Relaxed point defects in GdCeN2 (R-3m)

Each is one defect in a periodic cell, named by the atoms that it adds and removes. Nearby atoms may have rearranged, and its site needn't be the most stable one. Unless it was free, the lattice is the bulk crystal's, which may come from another functional.

O in place of one N atom (Ce14Gd14N27O, net moment 88.1 μB), relaxed in r2SCAN:
56
Lattice="8.8759 -3.0747 0 -7.1007 -6.1494 0 7.1007 2.0498 -11.6321" pbc="T T T"
N 0.003 -4.099 -11.629
N 3.554 -4.098 -11.631
N 7.106 -4.097 -11.631
N 10.656 -4.096 -11.631
N 12.43 -1.021 -11.626
Gd 1.778 -5.12 -10.221
Gd 5.328 -5.122 -10.221
Gd 8.882 -5.122 -10.221
Gd 3.554 -2.049 -10.22
Gd 7.106 -2.048 -10.223
Gd 10.657 -2.048 -10.221
Gd 14.207 -2.046 -10.221
N 3.54 -6.158 -8.738
N 7.104 -6.128 -8.737
N 1.78 -3.072 -8.747
N 5.333 -3.071 -8.743
N 8.879 -3.07 -8.742
N 3.572 -0.005 -8.737
N 7.105 0 -8.742
Ce 5.329 -7.172 -7.3
Ce 0.006 -4.097 -7.303
Ce 3.553 -4.095 -7.303
Ce 7.103 -4.113 -7.319
Ce 10.654 -4.099 -7.303
Ce 5.316 -1.014 -7.319
Ce 8.894 -1.015 -7.319
N -1.766 -5.132 -5.814
N 1.773 -5.132 -5.815
N 5.336 -5.113 -5.814
N 8.875 -5.112 -5.815
N 3.566 -2.048 -5.815
O 7.104 -2.048 -5.815
N 10.644 -2.047 -5.814
Ce 0.005 -6.131 -4.31
Ce 3.556 -6.149 -4.326
Ce -1.773 -3.072 -4.326
Ce 1.78 -3.073 -4.329
Ce 5.316 -3.08 -4.309
Ce 8.893 -3.081 -4.31
Ce 3.556 0.004 -4.326
N 1.777 -7.173 -2.886
N -3.546 -4.097 -2.882
N 0.006 -4.115 -2.892
N 3.57 -4.086 -2.891
N 7.106 -4.095 -2.887
N 1.763 -1.015 -2.891
N 5.332 -1.024 -2.887
Gd -5.32 -5.12 -1.408
Gd -1.772 -5.122 -1.408
Gd 1.782 -5.122 -1.408
Gd 5.332 -5.124 -1.407
Gd 0.004 -2.049 -1.408
Gd 3.554 -2.046 -1.408
Gd 7.106 -2.046 -1.406
N -1.769 -3.07 0
N 1.781 -3.074 -0.003
